Relaxed structures from a DFT study of Li on Co's site in Co (Fm-3m)

They can include metastable forms and reference structures, such as a clean host or a free molecule. Learned potentials proposed many of the starting structures, and made any amorphous part.

A periodic cell (Co107Li, net moment 181.3 μB), relaxed in RPBE:
108
Lattice="0 -10.6665 0 -10.6665 0 0 0 0 -10.6665" pbc="T T T"
Co -5.333 -8.889 -10.659
Co 0 -3.555 -10.659
Co -5.333 -10.659 -8.889
Co -7.135 -8.889 -8.889
Co -3.531 -8.889 -8.889
Li 0 -8.889 -8.889
Co -8.866 -7.089 -8.889
Co -5.333 -7.118 -8.889
Co -1.8 -7.089 -8.889
Co 0 -5.357 -8.889
Co -7.113 -5.335 -8.889
Co -3.554 -5.335 -8.889
Co -8.896 -3.555 -8.889
Co -5.333 -3.555 -8.889
Co -1.771 -3.555 -8.889
Co -7.113 -1.776 -8.889
Co -3.554 -1.776 -8.889
Co 0 -1.754 -8.889
Co -8.866 -0.022 -8.889
Co -1.8 -0.022 -8.889
Co -8.866 -8.889 -7.089
Co -5.333 -8.889 -7.118
Co -1.8 -8.889 -7.089
Co -7.108 -7.107 -7.107
Co -3.559 -7.107 -7.107
Co 0 -7.089 -7.089
Co -8.885 -5.33 -7.107
Co -5.333 -5.333 -7.111
Co -1.781 -5.33 -7.107
Co -7.11 -3.555 -7.111
Co -3.556 -3.555 -7.111
Co 0 -3.555 -7.118
Co -8.885 -1.781 -7.107
Co -5.333 -1.778 -7.111
Co -1.781 -1.781 -7.107
Co -7.108 -0.004 -7.107
Co -3.559 -0.004 -7.107
Co 0 -0.022 -7.089
Co 0 -8.889 -5.357
Co -7.113 -8.889 -5.335
Co -3.554 -8.889 -5.335
Co -8.885 -7.107 -5.33
Co -5.333 -7.111 -5.333
Co -1.781 -7.107 -5.33
Co -7.11 -5.332 -5.332
Co -3.557 -5.332 -5.332
Co 0 -5.335 -5.335
Co -8.889 -3.555 -5.333
Co -5.333 -3.555 -5.336
Co -1.777 -3.555 -5.333
Co -7.11 -1.779 -5.332
Co -3.557 -1.779 -5.332
Co 0 -1.776 -5.335
Co -8.885 -0.004 -5.33
Co -5.333 0 -5.333
Co -1.781 -0.004 -5.33
Co 0 -10.659 -3.555
Co -8.896 -8.889 -3.555
Co -5.333 -8.889 -3.555
Co -1.771 -8.889 -3.555
Co -7.11 -7.111 -3.555
Co -3.556 -7.111 -3.555
Co 0 -7.118 -3.555
Co -8.889 -5.333 -3.555
Co -5.333 -5.336 -3.555
Co -1.777 -5.333 -3.555
Co -7.114 -3.555 -3.555
Co -3.553 -3.555 -3.555
Co 0 -3.555 -3.555
Co -8.889 -1.778 -3.555
Co -5.333 -1.775 -3.555
Co -1.777 -1.778 -3.555
Co -7.11 0 -3.555
Co -3.556 0 -3.555
Co -7.113 -8.889 -1.776
Co -3.554 -8.889 -1.776
Co 0 -8.889 -1.754
Co -8.885 -7.107 -1.781
Co -5.333 -7.111 -1.778
Co -1.781 -7.107 -1.781
Co -7.11 -5.332 -1.779
Co -3.557 -5.332 -1.779
Co 0 -5.335 -1.776
Co -8.889 -3.555 -1.778
Co -5.333 -3.555 -1.775
Co -1.777 -3.555 -1.778
Co -7.11 -1.779 -1.779
Co -3.557 -1.779 -1.779
Co 0 -1.776 -1.776
Co -8.885 -0.004 -1.781
Co -5.333 0 -1.778
Co -1.781 -0.004 -1.781
Co -8.866 -8.889 -0.022
Co -1.8 -8.889 -0.022
Co -7.108 -7.107 -0.004
Co -3.559 -7.107 -0.004
Co 0 -7.089 -0.022
Co -8.885 -5.33 -0.004
Co -5.333 -5.333 0
Co -1.781 -5.33 -0.004
Co -7.11 -3.555 0
Co -3.556 -3.555 0
Co -8.885 -1.781 -0.004
Co -5.333 -1.778 0
Co -1.781 -1.781 -0.004
Co -7.108 -0.004 -0.004
Co -3.559 -0.004 -0.004
Co 0 -0.022 -0.022

A periodic cell (Co107Li, net moment 172.2 μB), relaxed in PBEsol:
108
Lattice="0 -10.3999 0 -10.3999 0 0 0 0 -10.3999" pbc="T T T"
Co -5.2 -8.667 -10.393
Co 0 -3.467 -10.393
Co -5.2 -10.393 -8.667
Co -6.954 -8.667 -8.667
Co -3.445 -8.667 -8.667
Li 0 -8.667 -8.667
Co -8.648 -6.915 -8.667
Co -5.2 -6.94 -8.667
Co -1.751 -6.915 -8.667
Co -6.936 -5.202 -8.667
Co -3.464 -5.202 -8.667
Co 0 -5.221 -8.667
Co -8.673 -3.467 -8.667
Co -5.2 -3.467 -8.667
Co -1.727 -3.467 -8.667
Co -6.936 -1.731 -8.667
Co -3.464 -1.731 -8.667
Co 0 -1.712 -8.667
Co -8.648 -0.018 -8.667
Co -1.751 -0.018 -8.667
Co -8.648 -8.667 -6.915
Co -5.2 -8.667 -6.94
Co -1.751 -8.667 -6.915
Co -6.931 -6.931 -6.931
Co -3.469 -6.931 -6.931
Co 0 -6.915 -6.915
Co -8.664 -5.197 -6.931
Co -5.2 -5.2 -6.934
Co -1.736 -5.197 -6.931
Co -6.933 -3.467 -6.934
Co -3.467 -3.467 -6.934
Co 0 -3.467 -6.94
Co -8.664 -1.736 -6.931
Co -5.2 -1.734 -6.934
Co -1.736 -1.736 -6.931
Co -6.931 -0.003 -6.931
Co -3.469 -0.003 -6.931
Co 0 -0.018 -6.915
Co -6.936 -8.667 -5.202
Co -3.464 -8.667 -5.202
Co 0 -8.667 -5.221
Co -8.664 -6.931 -5.197
Co -5.2 -6.934 -5.2
Co -1.736 -6.931 -5.197
Co -6.932 -5.199 -5.199
Co -3.468 -5.199 -5.199
Co 0 -5.202 -5.202
Co -8.667 -3.467 -5.2
Co -5.2 -3.467 -5.204
Co -1.733 -3.467 -5.2
Co -6.932 -1.734 -5.199
Co -3.468 -1.734 -5.199
Co 0 -1.731 -5.202
Co -8.664 -0.003 -5.197
Co -5.2 0.001 -5.2
Co -1.736 -0.003 -5.197
Co 0 -10.393 -3.467
Co -8.673 -8.667 -3.467
Co -5.2 -8.667 -3.467
Co -1.727 -8.667 -3.467
Co -6.933 -6.934 -3.467
Co -3.467 -6.934 -3.467
Co 0 -6.94 -3.467
Co -8.667 -5.2 -3.467
Co -5.2 -5.204 -3.467
Co -1.733 -5.2 -3.467
Co -6.937 -3.467 -3.467
Co -3.463 -3.467 -3.467
Co 0 -3.467 -3.467
Co -8.667 -1.734 -3.467
Co -5.2 -1.73 -3.467
Co -1.733 -1.734 -3.467
Co -6.933 0.001 -3.467
Co -3.467 0.001 -3.467
Co -6.936 -8.667 -1.731
Co -3.464 -8.667 -1.731
Co 0 -8.667 -1.712
Co -8.664 -6.931 -1.736
Co -5.2 -6.934 -1.734
Co -1.736 -6.931 -1.736
Co -6.932 -5.199 -1.734
Co -3.468 -5.199 -1.734
Co 0 -5.202 -1.731
Co -8.667 -3.467 -1.734
Co -5.2 -3.467 -1.73
Co -1.733 -3.467 -1.734
Co -6.932 -1.734 -1.734
Co -3.468 -1.734 -1.734
Co 0 -1.731 -1.731
Co -8.664 -0.003 -1.736
Co -5.2 0.001 -1.734
Co -1.736 -0.003 -1.736
Co -8.648 -8.667 -0.018
Co -1.751 -8.667 -0.018
Co -6.931 -6.931 -0.003
Co -3.469 -6.931 -0.003
Co 0 -6.915 -0.018
Co -8.664 -5.197 -0.003
Co -5.2 -5.2 0.001
Co -1.736 -5.197 -0.003
Co -6.933 -3.467 0.001
Co -3.467 -3.467 0.001
Co -8.664 -1.736 -0.003
Co -5.2 -1.734 0.001
Co -1.736 -1.736 -0.003
Co -6.931 -0.003 -0.003
Co -3.469 -0.003 -0.003
Co 0 -0.018 -0.018
